Relaxed crystal structures

SrAu4S3 (P4/nmm), relaxed in r2SCAN:
{"group": "P4/nmm", "origin": 2, "cell": {"a": 5.792, "c": 11.976}, "sites": [["Sr", "2c", 0.25, 0.25, 0.0415], ["Au", "8j", 0.0011, 0.0011, 0.3209], ["S", "2a", 0.75, 0.25, 0], ["S", "2c", 0.25, 0.25, 0.4255], ["S", "2c", 0.25, 0.25, 0.7794]]}

SrAu4S3 (C2/m), relaxed in r2SCAN:
{"group": "C2/m", "cell": {"a": 14.376, "b": 6.59, "c": 8.513, "beta": 93.54}, "sites": [["Sr", "4i", 0.6625, 0, 0.0825], ["S", "4i", 0.8423, 0, 0.924], ["S", "4i", 0.5247, 0, 0.7776], ["S", "4i", 0.7766, 0, 0.3855], ["Au", "2a", 0, 0, 0], ["Au", "2d", 0.5, 0, 0.5], ["Au", "4i", 0.8099, 0, 0.6559], ["Au", "8j", 0.624, 0.2579, 0.7037]]}

SrAu4S3 (C2/m), relaxed in r2SCAN:
{"group": "C2/m", "cell": {"a": 8.148, "b": 8.116, "c": 62.109, "beta": 91.48}, "sites": [["Au", "2a", 0, 0, 0], ["Au", "2b", 0, 0.5, 0], ["S", "4i", 0.2535, 0, 0.0177], ["S", "4i", 0.76, 0, 0.0536], ["S", "4i", 0.2669, 0, 0.0891], ["S", "4i", 0.7735, 0, 0.1249], ["S", "4i", 0.2804, 0, 0.1604], ["S", "4i", 0.7872, 0, 0.1963], ["S", "4i", 0.2942, 0, 0.2318], ["S", "4i", 0.7997, 0, 0.2676], ["S", "4i", 0.3065, 0, 0.3034], ["S", "4i", 0.7242, 0, 0.3368], ["Au", "8j", 0.2567, 0.25, 0.0357], ["Au", "8j", 0.2702, 0.25, 0.107], ["Au", "8j", 0.2838, 0.25, 0.1783], ["Au", "8j", 0.2973, 0.25, 0.2497], ["Au", "8j", 0.2845, 0.254, 0.3203], ["Au", "4i", 0.0134, 0, 0.0713], ["Au", "4i", 0.5134, 0, 0.0713], ["Au", "4i", 0.027, 0, 0.1427], ["Au", "4i", 0.527, 0, 0.1427], ["Au", "4i", 0.0407, 0, 0.214], ["Au", "4i", 0.5407, 0, 0.214], ["Au", "4i", 0.0532, 0, 0.2854], ["Au", "4i", 0.5523, 0, 0.2854], ["Au", "4i", 0.8896, 0, 0.3666], ["S", "4i", -0.009, 0, 0.4026], ["S", "4i", 0.4802, 0, 0.4023], ["Sr", "8j", 0.2325, 0.2523, 0.4003], ["Sr", "4i", -0.0094, 0, 0.4514], ["Sr", "4i", 0.4899, 0, 0.4502], ["S", "8j", 0.2402, 0.2504, 0.4502], ["S", "2c", 0, 0, 0.5], ["S", "2d", 0, 0.5, 0.5], ["Sr", "4f", 0.25, 0.25, 0.5]]}

SrAu4S3 (Pnma), relaxed in r2SCAN:
{"group": "Pnma", "cell": {"a": 8.709, "b": 6.421, "c": 13.297}, "sites": [["Sr", "4c", 0.9029, 0.25, 0.8971], ["S", "4c", 0.0893, 0.25, 0.0869], ["S", "4c", 0.1654, 0.25, 0.7574], ["S", "4c", 0.6155, 0.25, 0.0339], ["Au", "8d", 0.2834, 1.0016, 0.8585], ["Au", "4c", 0.3536, 0.25, 0.0658], ["Au", "4c", -0.0271, 0.25, 0.246]]}

SrAu4S3 (P21/m), relaxed in r2SCAN:
{"group": "P2_1/m", "cell": {"a": 6.033, "b": 6.349, "c": 10.184, "beta": 104.4}, "sites": [["Sr", "2e", 0.9119, 0.25, 0.839], ["S", "2e", 0.0455, 0.25, 0.1469], ["S", "2e", 0.4058, 0.25, 0.8263], ["S", "2e", 0.7909, 0.25, 0.5369], ["Au", "2b", 0.5, 0, 0], ["Au", "2d", 0.5, 0, 0.5], ["Au", "2e", 0.9063, 0.25, 0.3382], ["Au", "2e", 0.4446, 0.25, 0.2335]]}

SrAu4S3 (I4/m), relaxed in r2SCAN:
{"group": "I4/m", "cell": {"a": 16.385, "c": 6.441}, "sites": [["Sr", "8h", 0.6173, 0.9279, 0], ["S", "8h", 0.559, 0.1021, 0], ["S", "8h", 0.7952, 0.9972, 0], ["S", "8h", 0.6942, 0.7559, 0], ["Au", "16i", 0.7733, 0.0946, 0.2595], ["Au", "8h", 0.916, 0.0885, 0], ["Au", "8h", 0.655, 0.2052, 0]]}

SrAu4S3 (Ibam), relaxed in r2SCAN:
{"group": "Ibam", "cell": {"a": 19.149, "b": 12.369, "c": 6.343}, "sites": [["Sr", "8j", 0.084, 0.8746, 0], ["S", "8j", 0.0738, 0.1124, 0], ["S", "8j", 0.243, 0.8608, 0], ["S", "8j", 0.9113, 0.3646, 0], ["Au", "8f", 0.2516, 0, 0.25], ["Au", "8g", 0, 0.3646, 0.25], ["Au", "8j", 0.1627, 0.2409, 0], ["Au", "8j", 0.8842, 0.5505, 0]]}

SrAu4S3 (R-3c), relaxed in r2SCAN:
{"group": "R-3c", "cell": {"a": 8.336, "c": 18.116}, "sites": [["Sr", "6b", 0, 0, 0], ["Au", "6a", 0, 0, 0.25], ["Au", "18d", 0.5, 0, 0], ["S", "18e", 0.4057, 0, 0.25]]}

SrAu4S3 (Pnma), relaxed in r2SCAN:
{"group": "Pnma", "cell": {"a": 7.699, "b": 11.395, "c": 8.361}, "sites": [["Sr", "4b", 0, 0, 0.5], ["S", "4c", 0.5321, 0.25, 0.093], ["S", "8d", 0.3053, 0.0463, 0.7042], ["Au", "4a", 0, 0, 0], ["Au", "4c", 0.3032, 0.25, 0.7185], ["Au", "4c", 0.2847, 0.25, 0.2518], ["Au", "4c", 0.0552, 0.25, 0.0039]]}

SrAu4S3 (P2/m), relaxed in r2SCAN:
{"group": "P2/m", "cell": {"a": 6.519, "b": 6.323, "c": 37.558, "beta": 89.28}, "sites": [["Sr", "2m", 0.2516, 0, 0.0408], ["Sr", "2n", 0.2054, 0.5, 0.1242], ["Sr", "2n", 0.6915, 0.5, 0.2049], ["Sr", "2m", 0.7582, 0, 0.2857], ["S", "2m", 0.7545, 0, 0.0377], ["S", "2n", 0.2463, 0.5, 0.0438], ["S", "2m", 0.2237, 0, 0.1199], ["S", "2n", 0.7069, 0.5, 0.1267], ["S", "2m", 0.7179, 0, 0.2068], ["S", "2n", 0.194, 0.5, 0.2048], ["S", "2m", 0.3125, 0, 0.2926], ["S", "2n", 0.7711, 0.5, 0.2813], ["S", "2m", 0.7575, 0, 0.3681], ["S", "2n", 0.2695, 0.5, 0.3675], ["S", "2m", 0.2531, 0, 0.4567], ["S", "2n", 0.7532, 0.5, 0.4569], ["Au", "1b", 0, 0.5, 0], ["Au", "1e", 0.5, 0.5, 0], ["Au", "4o", 0.7312, 0.2501, 0.0821], ["Au", "2m", -0.0307, 0, 0.1631], ["Au", "2m", 0.4699, 0, 0.1635], ["Au", "4o", 0.2411, 0.2502, 0.2493], ["Au", "2n", 0.017, 0.5, 0.3251], ["Au", "2n", 0.5307, 0.5, 0.3264], ["Au", "4o", 0.2598, 0.2491, 0.4119], ["Au", "4o", 0.7559, 0.2432, 0.4138], ["Au", "1c", 0, 0, 0.5], ["Au", "1g", 0.5, 0, 0.5], ["Au", "1f", 0, 0.5, 0.5], ["Au", "1h", 0.5, 0.5, 0.5], ["Au", "2m", 0.0839, 0, 0.3416]]}

SrAu4S3 (P21/m), relaxed in r2SCAN:
{"group": "P2_1/m", "cell": {"a": 6.154, "b": 6.308, "c": 49.536, "beta": 92.68}, "sites": [["Sr", "2e", 0.0133, 0.75, 0.0317], ["Sr", "2e", 0.5372, 0.75, 0.0957], ["Sr", "2e", 0.5593, 0.25, 0.1589], ["Sr", "2e", 0.0812, 0.25, 0.2226], ["Sr", "2e", 0.124, 0.75, 0.2878], ["S", "2e", 0.0116, 0.25, 0.0287], ["S", "2e", 0.5144, 0.75, 0.0343], ["S", "2e", 0.5379, 0.25, 0.0985], ["S", "2e", 0.0362, 0.75, 0.0929], ["S", "2e", 0.0605, 0.25, 0.1615], ["S", "2e", 0.5611, 0.75, 0.1565], ["S", "2e", 0.0878, 0.75, 0.2264], ["S", "2e", 0.5801, 0.25, 0.2197], ["S", "2e", 0.6247, 0.75, 0.2889], ["S", "2e", 0.0881, 0.25, 0.2832], ["S", "2e", 0.6737, 0.25, 0.3581], ["S", "2e", 0.1285, 0.75, 0.3483], ["S", "2e", 0.2027, 0.25, 0.427], ["S", "2e", 0.7448, 0.75, 0.4259], ["S", "2e", 0.7714, 0.25, 0.5004], ["Au", "2b", 0.5, 0, 0], ["Au", "2e", 0.2749, 0.25, 0.0636], ["Au", "2e", 0.7747, 0.25, 0.0636], ["Au", "4f", 0.0484, 0, 0.1272], ["Au", "2e", 0.3241, 0.75, 0.1914], ["Au", "2e", 0.8237, 0.75, 0.1916], ["Au", "4f", 0.5993, -0.008, 0.2535], ["Au", "2e", 0.8687, 0.25, 0.3197], ["Au", "2e", 0.4526, 0.25, 0.2987], ["Au", "4f", 0.4063, -0.0063, 0.3546], ["Au", "2e", 0.9499, 0.25, 0.3912], ["Au", "2e", 0.9353, 0.75, 0.387], ["Au", "4f", 0.472, -0.0017, 0.4267], ["Au", "2e", 0.9875, 0.25, 0.4637], ["Au", "2e", 0.9893, 0.75, 0.4624], ["Au", "2d", 0.5, 0, 0.5]]}

SrAu4S3 (P21/m), relaxed in r2SCAN+rVV10:
{"group": "P2_1/m", "cell": {"a": 6.101, "b": 6.193, "c": 49.515, "beta": 92.69}, "sites": [["Sr", "2e", 0.012, 0.75, 0.0317], ["Sr", "2e", 0.5363, 0.75, 0.0956], ["Sr", "2e", 0.5595, 0.25, 0.1588], ["Sr", "2e", 0.083, 0.25, 0.2224], ["Sr", "2e", 0.1237, 0.75, 0.2872], ["S", "2e", 0.0107, 0.25, 0.0284], ["S", "2e", 0.5132, 0.75, 0.0349], ["S", "2e", 0.5374, 0.25, 0.0987], ["S", "2e", 0.0352, 0.75, 0.0923], ["S", "2e", 0.0608, 0.25, 0.1619], ["S", "2e", 0.5606, 0.75, 0.1559], ["S", "2e", 0.0878, 0.75, 0.2264], ["S", "2e", 0.5813, 0.25, 0.2192], ["S", "2e", 0.6237, 0.75, 0.2896], ["S", "2e", 0.081, 0.25, 0.2826], ["S", "2e", 0.6632, 0.25, 0.3574], ["S", "2e", 0.1062, 0.75, 0.3467], ["S", "2e", 0.1936, 0.25, 0.4261], ["S", "2e", 0.7449, 0.75, 0.4256], ["S", "2e", 0.7757, 0.25, 0.5004], ["Au", "2b", 0.5, 0, 0], ["Au", "2e", 0.274, 0.25, 0.0636], ["Au", "2e", 0.7739, 0.25, 0.0635], ["Au", "4f", 0.048, 0, 0.1271], ["Au", "2e", 0.3239, 0.75, 0.1912], ["Au", "2e", 0.8235, 0.75, 0.1913], ["Au", "4f", 0.599, -0.0099, 0.2533], ["Au", "2e", 0.864, 0.25, 0.3195], ["Au", "2e", 0.448, 0.25, 0.2981], ["Au", "4f", 0.3904, -0.0067, 0.3535], ["Au", "2e", 0.9401, 0.25, 0.3905], ["Au", "2e", 0.9257, 0.75, 0.3862], ["Au", "4f", 0.4674, -0.0017, 0.4262], ["Au", "2e", 0.9854, 0.25, 0.4633], ["Au", "2e", 0.9878, 0.75, 0.4623], ["Au", "2d", 0.5, 0, 0.5]]}

SrAu4S3 (R-3c), relaxed in r2SCAN+rVV10:
{"group": "R-3c", "cell": {"a": 8.3, "c": 17.812}, "sites": [["Sr", "6b", 0, 0, 0], ["Au", "6a", 0, 0, 0.25], ["Au", "18d", 0.5, 0, 0], ["S", "18e", 0.4099, 0, 0.25]]}

SrAu4S3 (P-1), relaxed in r2SCAN:
{"group": "P-1", "cell": {"a": 4.637, "b": 8.958, "c": 9.765, "alpha": 72.24, "beta": 84.48, "gamma": 84.61}, "sites": [["Sr", "2i", 0.1683, 0.7728, 0.6303], ["Au", "1a", 0, 0, 0], ["Au", "1h", 0.5, 0.5, 0.5], ["Au", "2i", 0.0063, 0.3035, 0.6721], ["Au", "2i", 0.401, 0.3589, 0.8969], ["Au", "2i", 0.4287, 0.0371, 0.2327], ["S", "2i", 0.1099, 0.2056, 0.0793], ["S", "2i", 0.2843, 0.116, 0.5877], ["S", "2i", 0.3086, 0.489, 0.2877]]}
